Relaxed point defects in SrWN3 (P21/c)

Each is one defect in a periodic cell, named by the atoms that it adds and removes. Nearby atoms may have rearranged, and its site needn't be the most stable one. Unless it was free, the lattice is the bulk crystal's, which may come from another functional.

One Sr vacancy (N48Sr15W16, charge -2), loosely relaxed in r2SCAN+rVV10:
79
Lattice="-6.027 0 -9.4394 7.0988 -10.0485 -0.0069 -7.0988 -10.0485 0.0069" pbc="T T T"
N -6.497 -14.819 -9.069
N 0.514 -9.869 -9.068
N -6.44 -9.855 -9.033
N -6.466 -4.827 -8.985
Sr -3.906 -8.498 -8.61
Sr -3.948 -3.513 -8.553
Sr -3.971 -13.591 -8.511
Sr -11.038 -8.382 -8.482
N -8.542 -12.759 -8.049
N -1.426 -12.791 -8.016
N -8.393 -7.776 -8.004
N -1.4 -7.695 -8.019
N -3.169 -15.772 -7.614
W -7.125 -13.984 -7.525
W -7.049 -9.038 -7.484
W -0.05 -9.017 -7.51
W -7.113 -3.962 -7.48
N -3.309 -10.651 -7.426
N -10.38 -10.6 -7.422
N -3.43 -5.722 -7.436
N -5.814 -13.041 -6.794
N 1.36 -8.292 -6.772
N -5.743 -3.088 -6.752
W -1.892 -16.545 -6.681
W -9.037 -11.492 -6.673
W -1.951 -11.51 -6.661
N -5.647 -8.252 -6.713
W -1.985 -6.444 -6.682
N -0.724 -5.098 -6.203
N -0.517 -15.28 -6.117
N -7.616 -10.289 -6.132
N -0.568 -10.279 -6.121
Sr -5.076 -10.994 -5.56
Sr 1.995 -10.933 -5.644
Sr -5.146 -6.071 -5.574
N -2.496 -17.464 -5.185
N -2.587 -2.274 -5.155
N -2.587 -12.329 -5.128
N -2.558 -7.264 -5.112
N -3.367 -17.95 -4.354
N -3.493 -12.742 -4.273
N -3.473 -7.75 -4.301
N -3.514 -2.718 -4.34
Sr -0.857 -8.956 -3.874
Sr -0.822 -4.1 -3.898
Sr -0.944 -14.093 -3.848
Sr -8.034 -9.115 -3.827
N 1.602 -9.855 -3.32
N -5.465 -9.823 -3.253
N -5.483 -4.831 -3.296
N -5.544 -14.769 -3.141
W -4.057 -8.589 -2.761
W 3.029 -8.626 -2.83
W -4.081 -3.578 -2.801
N -0.291 -16.987 -2.703
W -4.095 -13.6 -2.743
N -0.291 -11.965 -2.681
N -7.365 -11.936 -2.685
N -0.357 -6.832 -2.652
N -2.666 -4.373 -2.074
N -2.702 -14.435 -2.006
W 1.102 -11.13 -1.958
N 4.375 -9.481 -2.015
N -2.645 -9.399 -2.041
W 1.088 -16.147 -1.949
W -6.003 -11.097 -1.904
W 1.081 -6.08 -1.92
N 2.505 -7.33 -1.497
N 2.483 -12.392 -1.426
N -4.594 -12.325 -1.375
N -4.604 -7.325 -1.405
Sr -2.083 -16.61 -0.888
Sr -2.077 -11.563 -0.874
Sr 5.003 -11.637 -0.894
Sr -2.109 -6.501 -0.816
N 0.448 -15.308 -0.43
N -6.658 -10.271 -0.378
N 0.506 -10.295 -0.42
N 0.499 -5.324 -0.324

One Sr vacancy (N48Sr15W16, charge -1, atomic moments summing to 0.6 μB), loosely relaxed in r2SCAN+rVV10:
79
Lattice="-6.027 0 -9.4394 7.0988 -10.0485 -0.0069 -7.0988 -10.0485 0.0069" pbc="T T T"
N -6.49 -14.803 -9.071
N 0.526 -9.87 -9.07
N -6.446 -9.856 -9.005
N -6.463 -4.815 -9.003
Sr -3.917 -8.489 -8.568
Sr -3.993 -13.534 -8.532
Sr -11.048 -8.412 -8.512
Sr -3.93 -3.534 -8.545
N -8.543 -12.753 -8.038
N -1.415 -12.792 -8.017
N -8.4 -7.748 -7.996
N -1.39 -7.704 -8.017
N -3.162 -15.723 -7.65
W -7.129 -13.983 -7.52
W -7.053 -9.029 -7.464
W -0.04 -9.021 -7.507
W -7.103 -3.957 -7.491
N -3.303 -10.657 -7.426
N -10.366 -10.589 -7.414
N -3.43 -5.753 -7.447
N -5.822 -13.041 -6.784
N 1.374 -8.299 -6.769
W -1.907 -16.518 -6.726
W -9.029 -11.485 -6.664
W -1.943 -11.514 -6.659
N -5.664 -8.238 -6.689
W -1.98 -6.453 -6.682
N -5.735 -3.102 -6.746
N -0.729 -5.099 -6.205
N -7.617 -10.266 -6.107
N -0.559 -10.284 -6.121
N -7.622 -5.248 -6.136
Sr -5.058 -11.013 -5.555
Sr 1.995 -10.944 -5.639
Sr -5.129 -6.055 -5.562
N -2.662 -17.359 -5.214
N -2.583 -12.336 -5.13
N -2.554 -7.271 -5.112
N -2.589 -2.262 -5.148
N -3.355 -17.997 -4.39
N -3.475 -12.752 -4.265
N -3.461 -7.76 -4.297
N -3.525 -2.7 -4.341
Sr -0.944 -14.086 -3.854
Sr -0.878 -8.962 -3.878
Sr -0.816 -4.082 -3.914
Sr -7.942 -9.197 -3.792
N 1.589 -9.832 -3.292
N -5.483 -4.823 -3.295
N -5.544 -14.792 -3.158
N -5.44 -9.842 -3.237
W -4.05 -8.586 -2.751
W 3.012 -8.631 -2.805
W -4.086 -3.566 -2.805
N -0.288 -17.005 -2.742
W -4.092 -13.623 -2.747
N -0.303 -11.96 -2.672
N -7.362 -11.912 -2.691
N -0.356 -6.832 -2.655
N 4.376 -9.484 -2.056
N -2.664 -4.346 -2.08
W 1.075 -16.148 -1.964
N -2.708 -14.479 -2.021
N -2.638 -9.373 -2.01
W -5.986 -11.113 -1.89
W 1.083 -11.127 -1.941
W 1.081 -6.088 -1.926
N 2.502 -7.372 -1.486
N -4.59 -12.357 -1.37
N 2.483 -12.366 -1.432
N -4.611 -7.31 -1.412
Sr -2.053 -16.613 -0.878
Sr 5.021 -11.666 -0.887
Sr -2.095 -11.554 -0.862
Sr -2.122 -6.485 -0.838
N 0.429 -15.314 -0.445
N -6.637 -10.276 -0.37
N 0.491 -10.298 -0.397
N 0.494 -5.327 -0.338

One W vacancy (N48Sr16W15, charge +2, atomic moments summing to 1.3 μB), loosely relaxed in r2SCAN+rVV10:
79
Lattice="-6.027 0 -9.4394 7.0988 -10.0485 -0.0069 -7.0988 -10.0485 0.0069" pbc="T T T"
N -6.429 -14.761 -9.067
N -6.472 -4.792 -9.056
N -6.464 -9.807 -9.015
N 1.093 -9.588 -8.678
Sr -3.895 -8.5 -8.575
Sr -10.632 -8.347 -8.593
Sr -3.838 -3.629 -8.562
Sr -3.907 -13.512 -8.518
N -1.292 -12.672 -8.038
N -1.454 -7.723 -8.032
N -8.362 -7.619 -7.969
N -8.495 -12.798 -7.917
N 1.072 -8.93 -7.732
W -7.057 -14.035 -7.478
N -10.407 -10.609 -7.508
W -7.06 -8.97 -7.475
W -7.05 -3.899 -7.532
N -3.338 -15.775 -7.439
N -3.317 -5.72 -7.372
N -3.284 -10.607 -7.349
N -5.609 -3.163 -6.808
W -9.074 -11.462 -6.663
N -5.664 -8.234 -6.669
W -1.887 -6.59 -6.71
W -1.889 -16.445 -6.623
N -5.687 -13.241 -6.646
W -1.868 -11.444 -6.623
N -7.647 -10.259 -6.158
N -0.415 -5.358 -6.231
N -0.551 -15.155 -6.139
N -0.587 -10.346 -5.957
Sr 1.892 -11.027 -5.674
Sr -5.105 -10.958 -5.605
Sr -5.14 -5.989 -5.645
Sr -5.056 -15.89 -5.538
N -2.543 -17.305 -5.115
N -2.54 -12.392 -5.097
N -2.564 -7.477 -5.136
N -2.629 -2.207 -5.128
N -3.537 -17.843 -4.415
N -3.444 -12.718 -4.264
N -3.462 -7.911 -4.349
N -3.546 -2.693 -4.329
Sr -8.056 -9.039 -3.904
Sr -0.963 -4.023 -3.934
Sr -0.918 -14.109 -3.796
Sr -0.926 -9.141 -3.794
N -5.491 -14.779 -3.281
N 1.591 -9.87 -3.3
N -5.51 -4.861 -3.335
N -5.581 -9.881 -3.154
W 2.977 -8.615 -2.838
N -0.296 -6.869 -2.761
W -4.142 -3.582 -2.82
W -4.133 -13.563 -2.739
N -0.359 -11.925 -2.675
W -4.105 -8.626 -2.729
N -0.301 -16.989 -2.649
N -0.317 -1.9 -2.579
N 4.384 -9.4 -2.083
N -2.712 -4.356 -2.094
W 1.085 -16.134 -1.95
W 1.082 -6.074 -1.968
N -2.804 -14.391 -1.913
W 1.051 -11.131 -1.938
N -2.782 -9.489 -1.948
W -6.109 -11.067 -1.806
N 2.471 -7.33 -1.499
N 2.407 -12.415 -1.436
N -4.702 -12.23 -1.422
N -4.562 -7.313 -1.433
Sr 4.796 -11.641 -0.919
Sr -2.014 -6.452 -0.899
Sr -2.102 -16.634 -0.821
Sr -2.041 -11.617 -0.77
N 0.498 -15.262 -0.433
N 0.462 -10.284 -0.401
N 0.477 -5.265 -0.424
N -0.017 -0.238 -0.211

One W vacancy (N48Sr16W15, charge +1, atomic moments summing to 0.7 μB), loosely relaxed in r2SCAN+rVV10:
79
Lattice="-6.027 0 -9.4394 7.0988 -10.0485 -0.0069 -7.0988 -10.0485 0.0069" pbc="T T T"
N -6.442 -14.758 -9.076
N -6.454 -9.81 -9.004
N -6.472 -4.812 -9.045
N 1.092 -9.594 -8.689
Sr -3.884 -8.486 -8.559
Sr -10.657 -8.307 -8.578
Sr -3.84 -3.645 -8.575
Sr -3.878 -13.483 -8.496
N -1.454 -7.705 -8.053
N -1.271 -12.682 -8.039
N -8.356 -7.645 -7.969
N -8.511 -12.788 -7.927
N 1.048 -8.951 -7.728
N -3.31 -15.768 -7.46
W -7.076 -14.03 -7.491
N -10.402 -10.586 -7.489
W -7.047 -8.98 -7.46
W -7.041 -3.907 -7.528
N -3.246 -10.578 -7.373
N -3.31 -5.7 -7.344
N -5.585 -3.188 -6.805
N -5.695 -13.241 -6.679
W -9.071 -11.454 -6.66
N -5.663 -8.222 -6.65
W -1.875 -6.587 -6.714
W -1.87 -16.447 -6.634
W -1.875 -11.472 -6.595
N -0.406 -5.349 -6.233
N -0.542 -15.163 -6.127
N -7.629 -10.275 -6.148
N -0.569 -10.414 -5.925
Sr 1.859 -11.035 -5.676
Sr -5.036 -11.01 -5.613
Sr -5.139 -5.969 -5.631
Sr -5.008 -15.734 -5.506
N -2.695 -12.499 -5.229
N -2.541 -17.292 -5.128
N -2.555 -7.459 -5.136
N -2.624 -2.208 -5.127
N -3.54 -17.826 -4.433
N -3.501 -12.862 -4.281
N -3.449 -7.903 -4.348
N -3.54 -2.683 -4.322
Sr -8.047 -9.033 -3.912
Sr -0.95 -4.03 -3.923
Sr -0.996 -14.043 -3.81
Sr -0.916 -9.159 -3.821
N -5.555 -14.791 -3.26
N 1.605 -9.868 -3.294
N -5.523 -4.835 -3.336
N -5.578 -9.872 -3.171
W 2.998 -8.606 -2.851
W -4.145 -3.573 -2.818
N -0.289 -16.997 -2.654
W -4.143 -13.569 -2.712
N -0.358 -11.908 -2.656
W -4.107 -8.619 -2.737
N -0.322 -6.889 -2.722
N -0.328 -1.894 -2.574
N 4.405 -9.397 -2.097
N -2.721 -4.364 -2.097
W 1.085 -16.122 -1.955
N -2.78 -9.483 -1.962
W 1.079 -6.092 -1.967
N -2.809 -14.419 -1.897
W 1.059 -11.116 -1.931
W -6.104 -11.059 -1.823
N 2.491 -7.339 -1.51
N 2.415 -12.405 -1.427
N -4.705 -12.213 -1.405
N -4.569 -7.308 -1.435
Sr 4.795 -11.618 -0.892
Sr -2.026 -6.453 -0.883
Sr -2.101 -16.631 -0.837
Sr -2.053 -11.603 -0.777
N 0.495 -15.256 -0.434
N 0.478 -10.277 -0.389
N 0.475 -5.306 -0.403
N -0.002 -0.244 -0.227

One W vacancy (N48Sr16W15, charge +3, atomic moments summing to 2 μB), loosely relaxed in r2SCAN+rVV10:
79
Lattice="-6.027 0 -9.4394 7.0988 -10.0485 -0.0069 -7.0988 -10.0485 0.0069" pbc="T T T"
N -6.386 -14.685 -9.093
N -6.464 -4.779 -9.066
N -6.463 -9.808 -9.016
N 1.11 -9.58 -8.688
Sr -3.901 -8.519 -8.568
Sr -10.593 -8.383 -8.632
Sr -3.855 -3.621 -8.572
Sr -3.82 -13.425 -8.454
N -1.45 -7.716 -8.059
N -1.262 -12.651 -8.015
N -8.353 -7.629 -7.967
N -8.513 -12.807 -7.899
N 1.101 -8.888 -7.763
N -3.344 -15.76 -7.457
W -7.074 -14.019 -7.46
N -10.411 -10.632 -7.503
W -7.055 -8.977 -7.47
W -7.043 -3.906 -7.53
N -3.315 -5.708 -7.375
N -3.283 -10.629 -7.349
N -5.603 -3.194 -6.779
N -5.704 -13.206 -6.665
N -5.658 -8.246 -6.658
W -1.894 -6.594 -6.734
W -1.907 -16.449 -6.639
W -9.076 -11.46 -6.646
W -1.845 -11.419 -6.607
N -0.565 -15.169 -6.151
N -7.643 -10.265 -6.158
N -0.423 -5.338 -6.243
N -0.574 -10.3 -5.954
Sr 1.885 -11.032 -5.676
Sr -5.148 -5.979 -5.667
Sr -5.089 -10.918 -5.583
Sr -5.07 -15.951 -5.543
N -2.578 -7.482 -5.166
N -2.567 -17.307 -5.129
N -2.519 -12.362 -5.077
N -2.63 -2.189 -5.098
N -3.551 -17.86 -4.426
N -3.441 -7.954 -4.373
N -3.427 -12.701 -4.252
N -3.542 -2.674 -4.297
Sr -8.077 -9.053 -3.902
Sr -0.955 -4.016 -3.921
Sr -0.943 -14.119 -3.811
Sr -0.908 -9.136 -3.771
N -5.483 -14.778 -3.304
N 1.6 -9.904 -3.29
N -5.514 -4.883 -3.346
N -5.589 -9.86 -3.139
W 2.97 -8.625 -2.846
N -0.311 -6.843 -2.773
W -4.141 -3.585 -2.806
W -4.128 -13.571 -2.74
N -0.353 -11.958 -2.659
W -4.101 -8.627 -2.736
N -0.294 -16.996 -2.629
N -0.331 -1.885 -2.576
N 4.386 -9.369 -2.059
N -2.718 -4.367 -2.096
W 1.095 -16.127 -1.965
W 1.084 -6.067 -1.991
N -2.809 -14.408 -1.907
W 1.052 -11.153 -1.928
N -2.791 -9.483 -1.927
W -6.107 -11.071 -1.809
N 2.44 -7.352 -1.511
N -4.555 -7.293 -1.464
N 2.405 -12.441 -1.403
N -4.704 -12.236 -1.432
Sr -2.185 -16.714 -0.872
Sr 4.798 -11.616 -0.906
Sr -2.014 -6.447 -0.883
Sr -2.052 -11.623 -0.77
N 0.45 -15.285 -0.415
N 0.452 -10.305 -0.394
N 0.47 -5.259 -0.445
N 0.007 -0.268 -0.195

One N vacancy (N47Sr16W16, charge +1), relaxed in r2SCAN+rVV10:
79
Lattice="-6.027 0 -9.4394 7.0988 -10.0485 -0.0069 -7.0988 -10.0485 0.0069" pbc="T T T"
N 0.607 -9.848 -9.051
N -6.453 -9.828 -8.998
N -6.477 -4.801 -9.031
Sr -3.706 -13.503 -8.662
Sr -10.958 -8.624 -8.559
Sr -3.9 -3.533 -8.648
Sr -3.984 -8.541 -8.526
N -8.301 -12.958 -8.147
N -1.315 -12.726 -8.003
N -8.481 -7.81 -7.96
W -6.878 -14.197 -7.873
N -1.446 -7.833 -7.937
N -10.278 -10.87 -7.551
N -3.184 -15.682 -7.471
W 0.025 -9.025 -7.491
N -3.296 -5.711 -7.464
W -7.054 -3.965 -7.484
N -3.298 -10.708 -7.378
W -7.105 -9.058 -7.442
N -5.586 -13.331 -7.03
W -8.933 -11.714 -6.752
N 1.434 -8.2 -6.786
N -5.633 -3.176 -6.772
W -1.913 -6.485 -6.667
W -1.856 -16.525 -6.65
W -1.893 -11.506 -6.632
N -5.766 -8.206 -6.626
N -7.488 -15.336 -6.471
N -7.643 -10.407 -6.14
N -0.49 -10.266 -6.112
N -7.561 -5.233 -6.11
Sr -5.028 -16.02 -5.672
Sr -5.125 -11.16 -5.595
Sr 2.069 -11.067 -5.632
Sr -5.064 -5.928 -5.533
N -2.567 -2.554 -5.3
N -2.544 -17.31 -5.114
N -2.521 -12.374 -5.117
N -2.519 -7.117 -5.007
N -3.495 -2.936 -4.439
N -3.495 -17.78 -4.338
N -3.466 -12.843 -4.333
N -3.45 -7.503 -4.152
Sr -7.984 -8.95 -3.85
Sr -0.955 -4.126 -3.915
Sr -0.989 -14.131 -3.779
Sr -0.983 -9.036 -3.826
N -5.555 -14.867 -3.335
N 1.576 -9.84 -3.346
N -5.467 -9.703 -3.303
N 1.472 -14.816 -2.981
W -4.158 -13.628 -2.8
N -7.35 -11.896 -2.813
W 2.978 -8.598 -2.828
W -4.103 -3.57 -2.781
N -0.352 -11.904 -2.666
W -4.18 -8.391 -2.692
N -0.381 -6.878 -2.681
N -0.422 -16.826 -2.425
N 4.385 -9.391 -2.08
N -2.835 -14.48 -1.98
W 1.059 -11.078 -1.966
W -6.008 -11.047 -1.999
W 1.04 -6.089 -1.969
N -2.723 -4.348 -1.984
N -2.832 -9.228 -1.893
W 0.865 -15.956 -1.581
N -4.632 -12.297 -1.481
N 2.529 -12.271 -1.517
N 2.398 -7.377 -1.458
N -4.81 -7.143 -1.297
Sr 5.066 -11.556 -0.93
Sr -2.157 -11.473 -0.88
Sr -2.305 -16.66 -0.792
Sr -2.111 -6.526 -0.802
N -6.657 -10.274 -0.443
N 0.481 -10.249 -0.408
N 0.463 -5.256 -0.419
N 0.007 -15.079 -0.008

One N vacancy (N47Sr16W16, charge -1), loosely relaxed in r2SCAN+rVV10:
79
Lattice="-6.027 0 -9.4394 7.0988 -10.0485 -0.0069 -7.0988 -10.0485 0.0069" pbc="T T T"
N -6.48 -9.822 -9.042
N 0.622 -9.795 -9.036
N -6.49 -4.786 -9.029
Sr -3.974 -13.743 -8.728
Sr -3.905 -8.529 -8.579
Sr -11.069 -8.433 -8.55
Sr -3.936 -3.444 -8.571
N -8.514 -12.693 -8.051
N -1.436 -12.781 -8.035
N -8.493 -7.764 -8.018
N -1.412 -7.737 -8.006
W -7.086 -8.983 -7.505
W -0.027 -8.989 -7.498
W -7.12 -3.945 -7.501
N -3.28 -15.761 -7.416
N -3.359 -10.685 -7.399
N -10.403 -10.613 -7.407
N -3.271 -5.569 -7.382
W -7.305 -13.868 -7.132
N -5.606 -13.376 -6.937
N -5.71 -8.117 -6.791
N -5.736 -3.097 -6.769
W -1.887 -16.544 -6.655
W -1.973 -11.526 -6.674
N 1.335 -8.17 -6.692
W -9.036 -11.467 -6.633
W -1.929 -6.465 -6.64
N -0.571 -10.28 -6.177
N -0.516 -15.265 -6.147
N -7.617 -10.238 -6.134
N -0.523 -5.284 -5.999
Sr -5.091 -15.99 -5.626
Sr -5.17 -11.201 -5.641
Sr 2 -10.986 -5.607
Sr -5.101 -5.987 -5.601
N -2.603 -7.347 -5.171
N -2.51 -17.348 -5.11
N -2.565 -12.375 -5.136
N -2.604 -2.174 -5.085
N -3.52 -7.797 -4.354
N -3.444 -17.79 -4.302
N -3.495 -12.829 -4.328
N -3.492 -2.7 -4.288
Sr -0.884 -9.047 -3.898
Sr -0.895 -14.126 -3.814
Sr -8.015 -9.059 -3.819
Sr -0.966 -4.033 -3.757
N -5.491 -14.869 -3.272
N -5.493 -9.905 -3.326
N 1.625 -9.797 -3.309
N -5.491 -4.791 -3.322
W -4.097 -13.622 -2.766
W -4.082 -8.665 -2.818
W 3.032 -8.568 -2.772
W -4.124 -3.564 -2.778
N -0.32 -16.975 -2.709
N -0.293 -11.902 -2.734
N -0.307 -6.903 -2.678
N -7.432 -11.95 -2.639
N -2.662 -9.474 -2.12
W 1.141 -16.194 -1.993
N -2.704 -14.407 -1.995
W 1.086 -11.078 -1.97
N 4.384 -9.438 -2.019
N -2.771 -4.409 -1.971
W -6.031 -11.113 -1.929
W 1.084 -6.087 -1.922
N -4.56 -7.418 -1.451
N -4.624 -12.343 -1.422
N 2.462 -12.327 -1.444
N 2.482 -7.317 -1.413
Sr -2.075 -11.566 -0.892
Sr 4.974 -11.574 -0.858
Sr -2.097 -6.59 -0.875
Sr -1.92 -16.475 -0.782
N 0.512 -15.467 -0.492
N -6.63 -10.249 -0.402
N 0.466 -10.249 -0.436
N 0.473 -5.24 -0.392

One interstitial Sr atom (N48Sr17W16, charge +2), loosely relaxed in r2SCAN+rVV10:
81
Lattice="-6.027 0 -9.4394 7.0988 -10.0485 -0.0069 -7.0988 -10.0485 0.0069" pbc="T T T"
Sr -2.932 -4.624 -9.268
N -6.659 -14.902 -9.072
N 0.683 -9.935 -9.07
N -6.566 -9.837 -9.011
N -6.424 -4.64 -8.992
Sr -3.969 -13.559 -8.582
Sr -11.011 -8.363 -8.576
Sr -4.793 -2.143 -8.564
Sr -3.955 -8.507 -8.539
N -8.691 -12.827 -8.021
N -1.462 -12.796 -8.049
N -1.359 -7.816 -8.021
N -8.521 -7.722 -7.968
W -7.19 -14.015 -7.522
W 0.031 -9.051 -7.522
W -7.158 -9.006 -7.476
N -3.363 -15.722 -7.426
N -3.279 -10.659 -7.442
N -10.471 -10.558 -7.351
W -7.181 -3.959 -7.433
N -3.379 -5.901 -7.271
N -5.8 -13.158 -6.836
N 1.375 -8.185 -6.764
W -9.107 -11.501 -6.664
W -1.913 -11.496 -6.688
N -5.747 -8.258 -6.701
W -1.989 -16.528 -6.626
W -1.889 -6.597 -6.607
N -5.975 -2.993 -6.549
N -7.678 -10.321 -6.167
N -0.497 -10.273 -6.152
N -0.585 -5.224 -6.164
N -0.589 -15.306 -6.117
Sr -5.111 -10.988 -5.68
Sr -5.164 -16.056 -5.609
Sr -5.2 -6.097 -5.52
Sr 1.985 -10.871 -5.388
N -2.552 -12.316 -5.16
N -2.639 -17.355 -5.099
N -2.621 -2.224 -5.122
N -2.422 -7.4 -5.041
N -3.498 -12.769 -4.38
N -3.561 -17.797 -4.28
N -3.416 -7.756 -4.264
N -3.522 -2.665 -4.283
Sr -0.91 -14.027 -3.87
Sr -8.082 -9.137 -3.906
Sr -0.971 -3.962 -3.893
Sr -0.964 -9.137 -3.778
N -5.598 -14.83 -3.353
N -5.496 -9.794 -3.404
N 1.601 -14.83 -3.288
N 1.565 -9.751 -3.155
W -4.159 -13.628 -2.891
N -0.147 -17.058 -2.817
N -7.482 -11.794 -2.753
W -4.121 -8.565 -2.767
W -4.116 -3.534 -2.763
N -0.343 -11.872 -2.682
W 2.95 -8.49 -2.702
N -0.352 -6.947 -2.586
N -2.839 -14.559 -2.113
W -6.016 -11.061 -2.081
W 1.092 -16.112 -1.956
N -2.8 -9.451 -1.991
N 4.366 -9.289 -1.965
N -2.704 -4.321 -2.025
W 1.043 -11.091 -1.88
W 1.011 -6.021 -1.944
N -4.732 -12.443 -1.455
N 2.442 -12.338 -1.402
N -4.579 -7.234 -1.422
N 2.507 -7.139 -1.366
Sr -1.862 -16.954 -0.991
Sr -2.122 -11.536 -0.873
Sr 4.9 -11.544 -0.911
Sr -2.124 -6.452 -0.802
N -6.528 -10.18 -0.512
N 0.296 -15.364 -0.441
N 0.494 -5.083 -0.412
N 0.413 -10.302 -0.339

One interstitial W atom (N48Sr16W17, charge +2), loosely relaxed in r2SCAN+rVV10:
81
Lattice="-6.027 0 -9.4394 7.0988 -10.0485 -0.0069 -7.0988 -10.0485 0.0069" pbc="T T T"
N 0.549 -9.56 -9.2
N -6.493 -9.802 -9.051
N -6.586 -4.904 -9.057
N -6.491 -14.954 -8.961
Sr -3.311 -4.396 -8.955
W -11.51 -11.578 -8.792
Sr -3.893 -13.565 -8.578
Sr -3.917 -8.57 -8.545
Sr -11.001 -8.103 -8.439
N -1.404 -12.852 -8.02
N -8.463 -12.809 -7.967
N -8.397 -7.667 -7.87
N -1.455 -7.73 -7.946
N -5.32 -2.817 -7.807
N -10.468 -10.505 -7.575
W -6.987 -3.833 -7.578
W -7.098 -9.036 -7.474
W -0.021 -8.925 -7.512
W -7.062 -14.068 -7.435
N -3.242 -10.749 -7.448
N -3.222 -15.674 -7.343
N -3.458 -5.858 -7.075
N -5.654 -13.269 -6.702
W -9.092 -11.528 -6.725
N 1.341 -8.094 -6.73
W -1.773 -16.372 -6.581
W -1.881 -11.559 -6.624
N -5.672 -8.39 -6.639
W -1.94 -6.555 -6.493
N -7.711 -10.361 -6.183
N -0.489 -10.271 -6.227
N -0.575 -5.23 -6.09
N -7.428 -5.03 -6.141
Sr -5.053 -11.048 -5.613
Sr -5.061 -15.98 -5.51
Sr 1.879 -11.133 -5.544
Sr -5.213 -6.273 -5.37
N -2.756 -2.199 -5.246
N -2.405 -17.17 -5.026
N -2.55 -12.278 -5.041
N -2.431 -7.462 -4.973
N -3.511 -2.78 -4.371
N -3.367 -17.677 -4.277
N -3.409 -7.861 -4.198
N -3.395 -12.711 -4.148
Sr -8.064 -9.122 -3.886
Sr -1.015 -14.138 -3.767
Sr -0.901 -9.169 -3.813
Sr -0.907 -3.979 -3.839
N -5.506 -14.741 -3.264
N -5.513 -9.868 -3.315
N 1.659 -9.814 -3.3
N 1.603 -14.853 -3.206
W 3.012 -8.504 -2.799
N -0.263 -6.934 -2.76
W -4.085 -3.569 -2.775
N -0.181 -17.027 -2.743
N -0.219 -11.95 -2.725
N -7.61 -11.791 -2.734
W -4.081 -8.681 -2.699
W -4.184 -13.488 -2.647
W -6.121 -11.121 -2.05
N -2.699 -4.396 -2.051
W 1.13 -11.084 -1.952
N -2.722 -9.552 -1.97
N 4.371 -9.331 -2.021
W 1.073 -6.062 -1.98
W 1.133 -16.173 -1.897
N -2.895 -14.448 -1.822
N 2.516 -12.341 -1.431
N -4.553 -7.34 -1.388
N 2.511 -7.253 -1.407
N -4.814 -12.413 -1.086
Sr -1.942 -16.851 -0.902
Sr -2.034 -6.575 -0.879
Sr -1.974 -11.63 -0.843
Sr 4.936 -11.495 -0.818
N 0.396 -5.262 -0.457
N 0.45 -10.274 -0.424
N 0.444 -15.444 -0.33
N -6.645 -10.337 -0.272

One interstitial W atom (N48Sr16W17, charge +4), loosely relaxed in r2SCAN+rVV10:
81
Lattice="-6.027 0 -9.4394 7.0988 -10.0485 -0.0069 -7.0988 -10.0485 0.0069" pbc="T T T"
N 0.457 -9.637 -9.187
N -6.434 -4.792 -9.072
N -6.504 -14.98 -8.972
N -6.511 -9.784 -9.049
Sr -3.241 -4.436 -8.997
W -11.571 -11.616 -8.786
Sr -3.928 -13.583 -8.61
Sr -3.945 -8.546 -8.548
Sr -10.998 -8.084 -8.5
N -1.372 -12.82 -8.045
N -1.444 -7.735 -7.953
N -8.476 -12.837 -7.945
N -8.414 -7.622 -7.92
N -10.406 -10.538 -7.766
W -6.979 -3.843 -7.65
N -5.377 -2.688 -7.629
W -7.129 -9.007 -7.488
W -0.067 -8.978 -7.509
N -3.245 -15.674 -7.357
W -7.06 -14.094 -7.444
N -3.299 -10.744 -7.438
N -3.454 -5.856 -7.104
W -9.082 -11.525 -6.761
N -5.661 -13.287 -6.713
N -5.709 -8.361 -6.651
N 1.366 -8.246 -6.743
W -1.791 -16.362 -6.608
W -1.95 -11.564 -6.643
W -1.944 -6.561 -6.505
N -7.734 -10.343 -6.197
N -0.524 -10.338 -6.22
N -7.437 -4.971 -6.197
N -0.562 -5.259 -6.099
Sr -5.127 -11.045 -5.616
Sr -5.089 -16.041 -5.546
Sr 1.982 -10.814 -5.537
Sr -5.208 -6.251 -5.386
N -2.799 -2.135 -5.28
N -2.424 -17.193 -5.074
N -2.583 -12.307 -5.051
N -2.445 -7.465 -4.988
N -3.532 -2.71 -4.39
N -3.384 -17.726 -4.342
N -3.446 -12.684 -4.153
N -3.427 -7.877 -4.23
Sr -8.06 -9.097 -3.913
Sr -0.938 -3.994 -3.879
Sr -0.953 -9.211 -3.814
Sr -1.025 -14.121 -3.74
N -5.516 -14.762 -3.286
N -5.553 -9.862 -3.3
N 1.632 -9.786 -3.26
N 1.573 -14.813 -3.245
N -0.191 -16.996 -2.784
W 3.015 -8.504 -2.819
N -0.253 -6.953 -2.82
W -4.107 -3.542 -2.812
W -4.222 -13.483 -2.665
N -0.277 -11.909 -2.706
N -7.595 -11.832 -2.75
W -4.11 -8.667 -2.72
N -2.729 -4.383 -2.081
W -6.147 -11.117 -2.043
N -2.75 -9.503 -1.956
N 4.385 -9.309 -2.043
W 1.071 -6.089 -2.03
W 1.12 -16.141 -1.937
N -2.933 -14.44 -1.857
W 1.095 -11.08 -1.937
N 2.476 -12.347 -1.448
N -4.567 -7.305 -1.434
N 2.522 -7.234 -1.443
N -4.85 -12.413 -1.064
Sr -1.918 -16.893 -0.914
Sr 4.883 -11.499 -0.884
Sr -2.07 -6.593 -0.937
Sr -2.012 -11.573 -0.827
N 0.366 -5.359 -0.479
N 0.43 -15.446 -0.353
N 0.443 -10.266 -0.399
N -6.694 -10.356 -0.263
